Relaxed surfaces of HfW2 (Fd-3m)

Miller indices refer to the conventional cell with roughly a = 7.6 Å. A slab's termination, or an adsorbate's site, needn't be the most stable one. Unless it was free, the lattice is the bulk crystal's, which may come from another functional.

A (111) slab (16 Hf and 32 W atoms), relaxed in r2SCAN:
48
Lattice="5.3646 0 0 0 9.2918 0 0 0 32.5208" pbc="T T F"
W 4.023 2.322 7.726
Hf 1.341 3.855 8.278
Hf 4.023 8.528 8.301
W 0.008 1.541 9.712
W 2.674 1.541 9.712
W 4.023 3.904 9.695
W 0.023 6.223 9.683
W 2.659 6.223 9.683
W 1.341 8.481 9.696
Hf 4.023 8.51 11.348
Hf 1.341 3.868 11.361
W 1.341 0.766 11.888
W 4.023 5.427 11.879
Hf 4.023 2.32 12.428
Hf 1.341 6.967 12.423
W 1.341 2.32 14.073
W 0.001 4.645 14.064
W 2.681 4.645 14.064
W 4.023 6.973 14.069
W 0.001 9.291 14.079
W 2.682 9.291 14.079
Hf 4.023 2.325 15.712
Hf 1.341 6.966 15.714
W 1.341 3.875 16.256
W 4.023 8.514 16.265
Hf 1.341 0.772 16.809
Hf 4.023 5.423 16.806
W 4.023 0.777 18.448
W 2.683 3.098 18.442
W 5.364 3.098 18.442
W 1.341 5.416 18.452
W 2.683 7.744 18.457
W 5.364 7.744 18.457
Hf 1.341 0.777 20.092
Hf 4.023 5.422 20.098
W 4.023 2.331 20.633
W 1.341 6.962 20.641
Hf 1.341 3.879 21.173
Hf 4.023 8.521 21.159
W 2.691 1.556 22.809
W 5.356 1.556 22.809
W 4.023 3.908 22.825
W 2.705 6.166 22.838
W 5.342 6.166 22.838
W 1.341 8.485 22.825
Hf 1.341 3.861 24.22
Hf 4.023 8.534 24.243
W 1.341 0.776 24.795

A (100) slab (8 Hf and 16 W atoms), relaxed in r2SCAN with the first 9 atoms held:
24
Lattice="5.3646 0 0 0 5.3646 0 0 0 29.2251" pbc="T T F"
W 1.341 1.341 12.242
W 1.341 4.023 12.242
Hf 4.023 0 13.19
W 0 2.682 14.138
W 2.682 2.682 14.138
Hf 1.341 0 15.087
W 4.023 1.341 16.035
W 4.023 4.023 16.035
Hf 1.341 2.682 16.983
Hf 1.341 0 7.77
W 4.023 1.376 8.475
W 4.023 3.989 8.475
Hf 1.341 2.682 9.46
W 2.69 0 10.347
W 5.357 0 10.347
Hf 4.023 2.682 11.283
W 2.685 0 17.937
W 5.362 0 17.937
Hf 4.023 2.682 18.866
W 1.341 1.34 19.843
W 1.341 4.025 19.843
Hf 4.023 0 20.725
W 2.783 2.682 21.561
W 5.264 2.682 21.561

A (210) slab (12 Hf and 24 W atoms), relaxed in r2SCAN with the first 15 atoms held:
36
Lattice="7.5867 0 0 -3.7934 8.4822 0 0 0 24.7545" pbc="T T F"
W 3.793 0 10.469
W -1.897 4.241 10.469
Hf -2.845 7.21 10.893
W 1.897 1.696 11.317
W 0 5.938 11.317
Hf 2.845 4.665 11.741
W 0 3.393 12.165
W 1.897 7.634 12.165
Hf 4.742 2.121 12.589
W 0 0.848 13.013
W -1.897 5.089 13.013
Hf -0.948 8.058 13.438
W 1.897 2.545 13.862
W 3.793 6.786 13.862
Hf 0.948 5.513 14.286
Hf 4.714 0.407 7.771
W 5.71 3.306 8.137
W 3.902 7.6 8.073
Hf -0.996 6.377 8.529
W 1.882 0.785 8.777
W 3.797 5.132 8.785
Hf 0.93 3.824 9.286
W 3.755 2.549 9.569
W 1.923 6.786 9.559
Hf 6.659 1.254 10.06
W 5.673 0.01 14.687
W 3.812 4.254 14.75
Hf -0.953 2.977 15.129
W 3.755 1.705 15.597
W -1.859 5.972 15.564
Hf 0.916 0.431 15.883
W 1.816 3.451 16.335
W -0.017 7.588 16.382
Hf 2.766 6.389 16.647
W 5.721 0.779 17.042
W 0.155 5.132 17.068

A (211) slab (28 Hf and 56 W atoms), relaxed in r2SCAN:
84
Lattice="5.3646 0 0 0 26.2811 0 0 0 25.8404" pbc="T T F"
W 0.045 2.235 7.736
W 2.638 2.235 7.736
W 4.023 0.003 8.314
Hf 4.023 4.87 8.434
W 1.341 6.433 8.414
Hf 4.023 8.148 8.417
W 1.341 19.645 8.427
Hf 4.023 21.314 8.44
W 4.023 13.148 8.464
Hf 4.023 18.123 8.47
W 2.726 10.994 9.077
W 5.321 10.994 9.077
W 2.742 24.112 9.093
W 5.304 24.112 9.093
Hf 1.341 0.517 9.772
W 1.341 8.791 9.756
W 4.023 15.265 9.803
W 1.341 21.932 9.786
W 4.023 2.185 9.868
Hf 1.341 3.827 9.885
Hf 1.341 13.645 9.85
Hf 1.341 17.021 9.913
W 0.003 6.569 10.591
W 2.679 6.569 10.591
W 2.684 19.722 10.622
W 5.363 19.722 10.622
Hf 4.023 9.32 11.341
W 1.341 10.95 11.342
W 4.023 4.381 11.437
Hf 4.023 12.591 11.369
W 4.023 17.504 11.361
Hf 4.023 22.464 11.377
W 1.341 24.083 11.372
Hf 4.023 25.735 11.361
W 2.685 15.315 12.142
W 5.362 15.315 12.142
W 0 2.179 12.178
W 2.682 2.179 12.178
W 1.341 -0.001 12.933
W 4.023 6.57 12.92
Hf 1.341 8.208 12.884
W 1.341 13.142 12.907
Hf 1.341 18.062 12.925
W 4.023 19.711 12.92
Hf 1.341 21.36 12.916
Hf 1.341 4.932 12.957
W 0 10.962 13.663
W 2.682 10.962 13.663
W 2.685 24.106 13.698
W 5.362 24.106 13.698
W 4.023 8.76 14.403
Hf 4.023 0.55 14.472
W 1.341 2.19 14.498
Hf 4.023 3.821 14.5
Hf 4.023 13.686 14.48
W 1.341 15.339 14.469
Hf 4.023 16.958 14.464
W 4.023 21.918 14.479
W 0.003 6.572 15.25
W 2.679 6.572 15.25
W 2.684 19.7 15.218
W 5.363 19.7 15.218
Hf 1.341 22.401 15.927
Hf 1.341 9.314 15.955
W 4.023 10.955 15.972
W 4.023 24.157 16.038
Hf 1.341 25.777 15.99
W 1.341 4.35 16.084
Hf 1.341 12.623 16.068
W 1.341 17.49 16.054
W 2.742 15.31 16.748
W 5.304 15.31 16.748
W 2.726 2.146 16.763
W 5.321 2.146 16.763
Hf 4.023 4.992 17.423
W 1.341 6.708 17.427
Hf 4.023 8.271 17.406
Hf 4.023 18.107 17.401
W 1.341 19.777 17.414
Hf 4.023 21.299 17.371
W 4.023 26.274 17.377
W 4.023 13.138 17.526
W 0.045 10.905 18.104
W 2.638 10.905 18.104
